Relaxed surfaces of ZnIrGa3Ru3 (R-3m)

Miller indices refer to the conventional cell with roughly a = 8.5 Å, c = 5.2 Å. A slab's termination, or an adsorbate's site, needn't be the most stable one. Unless it was free, the lattice is the bulk crystal's, which may come from another functional.

A (11-20) slab (6 Ga, 2 Ir, 6 Ru and 2 Zn atoms), relaxed in RPBE with the first 8 atoms held:
16
Lattice="5.272 0 0 -1.7573 4.9845 0 0 0 20.8951" pbc="T T F"
Ga 3.445 1.285 5.863
Ga 0.07 3.7 5.863
Ru 0.828 1.196 6.02
Ru 2.686 3.788 6.02
Ga 0 0 8.118
Ru 2.636 0 8.118
Ir -0.879 2.492 8.118
Zn 1.757 2.492 8.118
Ga 3.481 1.223 10.218
Ga 0.033 3.761 10.218
Ru 0.833 1.256 10.272
Ru 2.681 3.729 10.272
Ir 2.636 0 12.314
Ru -0.879 2.492 12.272
Ga 1.757 2.492 12.51
Zn 0 0 12.588

A (11-20) slab (6 Ga, 2 Ir, 6 Ru and 2 Zn atoms), relaxed in RPBE with the first 8 atoms held:
16
Lattice="5.272 0 0 -1.7573 4.9845 0 0 0 20.8951" pbc="T T F"
Zn 0 0 5.799
Ga 1.757 2.492 5.858
Ir 2.636 0 6.062
Ru -0.879 2.492 6.057
Ru 0.879 1.246 8.118
Ga 3.515 1.246 8.118
Ga 0 3.738 8.118
Ru 2.636 3.738 8.118
Ga 0 0 10.229
Ru 2.636 0 10.24
Ir -0.879 2.492 10.241
Zn 1.757 2.492 10.265
Ru 0.823 1.189 12.345
Ru 2.692 3.796 12.345
Ga 3.44 1.288 12.503
Ga 0.075 3.697 12.503

A (11-20) slab with H added as an adsorbate (6 Ga, 1 H, 2 Ir, 6 Ru and 2 Zn atoms), relaxed in RPBE with the first 8 atoms held:
17
Lattice="5.272 0 0 -1.7573 4.9845 0 0 0 20.8951" pbc="T T F"
Ga 3.445 1.285 5.863
Ga 0.07 3.7 5.863
Ru 0.828 1.196 6.02
Ru 2.686 3.788 6.02
Ga 0 0 8.118
Ru 2.636 0 8.118
Ir -0.879 2.492 8.118
Zn 1.757 2.492 8.118
Ga 0.057 3.756 10.175
Ru 0.842 1.238 10.299
Ga 3.486 1.198 10.258
Ru 2.689 3.72 10.301
Ru -0.862 2.621 12.235
Ir 0.803 4.904 12.434
Ga 1.81 2.452 12.533
Zn 5.179 0.103 12.636
H 0.789 4.946 14.04

A (11-20) slab with H added as an adsorbate (6 Ga, 1 H, 2 Ir, 6 Ru and 2 Zn atoms), relaxed in RPBE with the first 8 atoms held:
17
Lattice="5.272 0 0 -1.7573 4.9845 0 0 0 20.8951" pbc="T T F"
Ga 3.445 1.285 5.863
Ga 0.07 3.7 5.863
Ru 0.828 1.196 6.02
Ru 2.686 3.788 6.02
Ga 0 0 8.118
Ru 2.636 0 8.118
Ir -0.879 2.492 8.118
Zn 1.757 2.492 8.118
Ga 3.5 1.231 10.241
Ga 0.04 3.738 10.221
Ru 0.857 1.237 10.256
Ru 2.675 3.732 10.26
Ru 4.375 2.524 12.323
Ir 2.627 0.024 12.361
Ga 1.715 2.525 12.509
Zn 0.03 0.007 12.575
H 3.738 1.028 13.311

A (11-20) slab with H added as an adsorbate (6 Ga, 1 H, 2 Ir, 6 Ru and 2 Zn atoms), relaxed in RPBE with the first 8 atoms held:
17
Lattice="5.272 0 0 -1.7573 4.9845 0 0 0 20.8951" pbc="T T F"
Zn 0 0 5.799
Ga 1.757 2.492 5.858
Ir 2.636 0 6.062
Ru -0.879 2.492 6.057
Ru 0.879 1.246 8.118
Ga 3.515 1.246 8.118
Ga 0 3.738 8.118
Ru 2.636 3.738 8.118
Ga 0 0 10.248
Ru 2.636 0 10.229
Ir -0.879 2.492 10.231
Zn 1.758 2.492 10.268
Ru 0.795 1.182 12.38
Ru 2.72 3.803 12.38
Ga 3.398 1.301 12.501
Ga 0.118 3.684 12.501
H -1.756 4.983 13.495

A (11-20) slab with OH added as an adsorbate (6 Ga, 1 H, 2 Ir, 1 O, 6 Ru and 2 Zn atoms), relaxed in RPBE with the first 8 atoms held:
18
Lattice="5.272 0 0 -1.7573 4.9845 0 0 0 20.8951" pbc="T T F"
Zn 0 0 5.799
Ga 1.757 2.492 5.858
Ir 2.636 0 6.062
Ru -0.879 2.492 6.057
Ru 0.879 1.246 8.118
Ga 3.515 1.246 8.118
Ga 0 3.738 8.118
Ru 2.636 3.738 8.118
Ru 2.634 0.004 10.224
Ir 4.388 2.495 10.229
Ga 5.27 0.002 10.26
Zn 1.753 2.494 10.284
Ru 0.772 1.119 12.439
Ga 3.321 1.353 12.426
Ga 0.204 3.621 12.397
Ru 2.767 3.844 12.438
O 5.186 0.053 14.105
H -1.182 4.589 14.66

A (11-20) slab with OH added as an adsorbate (6 Ga, 1 H, 2 Ir, 1 O, 6 Ru and 2 Zn atoms), relaxed in RPBE with the first 8 atoms held:
18
Lattice="5.272 0 0 -1.7573 4.9845 0 0 0 20.8951" pbc="T T F"
Ga 3.445 1.285 5.863
Ga 0.07 3.7 5.863
Ru 0.828 1.196 6.02
Ru 2.686 3.788 6.02
Ga 0 0 8.118
Ru 2.636 0 8.118
Ir -0.879 2.492 8.118
Zn 1.757 2.492 8.118
Ga 3.496 1.306 10.133
Ru 0.839 1.207 10.316
Ga -0.032 3.698 10.283
Ru 2.624 3.759 10.32
Ir 2.814 0.155 12.199
Ru 4.255 2.333 12.48
Ga 1.588 2.573 12.472
Zn -1.58 4.983 12.697
O 3.944 3.548 14.168
H -0.466 3.7 14.595

A (11-20) slab with OH added as an adsorbate (6 Ga, 1 H, 2 Ir, 1 O, 6 Ru and 2 Zn atoms), relaxed in RPBE with the first 8 atoms held:
18
Lattice="5.272 0 0 -1.7573 4.9845 0 0 0 20.8951" pbc="T T F"
Ga 3.445 1.285 5.863
Ga 0.07 3.7 5.863
Ru 0.828 1.196 6.02
Ru 2.686 3.788 6.02
Ga 0 0 8.118
Ru 2.636 0 8.118
Ir -0.879 2.492 8.118
Zn 1.757 2.492 8.118
Ga 3.502 1.249 10.224
Ga 0.017 3.732 10.219
Ru 0.832 1.25 10.28
Ru 2.685 3.727 10.289
Ir 0.877 4.978 12.257
Ru -0.867 2.509 12.41
Ga 1.761 2.48 12.448
Zn 5.268 0.009 12.552
O 4.336 2.471 14.4
H -0.286 3.093 14.772
